Relaxed crystal structures

Na3AlSe3 (P21/c), relaxed in r2SCAN+rVV10:
{"group": "P2_1/c", "cell": {"a": 7.408, "b": 7.1, "c": 14.959, "beta": 119.09}, "sites": [["Na", "4e", 0.0602, 0.0256, 0.2837], ["Na", "4e", 0.2743, 0.5073, 0.6111], ["Na", "4e", 0.3097, 0.0073, 0.5984], ["Al", "4e", 0.3357, 0.639, 0.4185], ["Se", "4e", 0.0462, 0.7461, 0.9253], ["Se", "4e", 0.3441, 0.7361, 0.2709], ["Se", "4e", 0.3487, 0.2047, 0.9282]]}

K3AlSe3 (P21/c), relaxed in r2SCAN+rVV10:
{"group": "P2_1/c", "cell": {"a": 8, "b": 12.797, "c": 10.389, "beta": 127.38}, "sites": [["K", "4e", 0.1209, 0.1239, 0.4764], ["K", "4e", 0.1579, 0.0922, 0.8917], ["K", "4e", 0.3662, 0.6848, 0.5754], ["Al", "4e", 0.4367, 0.0613, 0.3389], ["Se", "4e", 0.1495, 0.1787, 0.189], ["Se", "4e", 0.3438, 0.6108, 0.8743], ["Se", "4e", 0.3719, 0.5521, 0.2651]]}
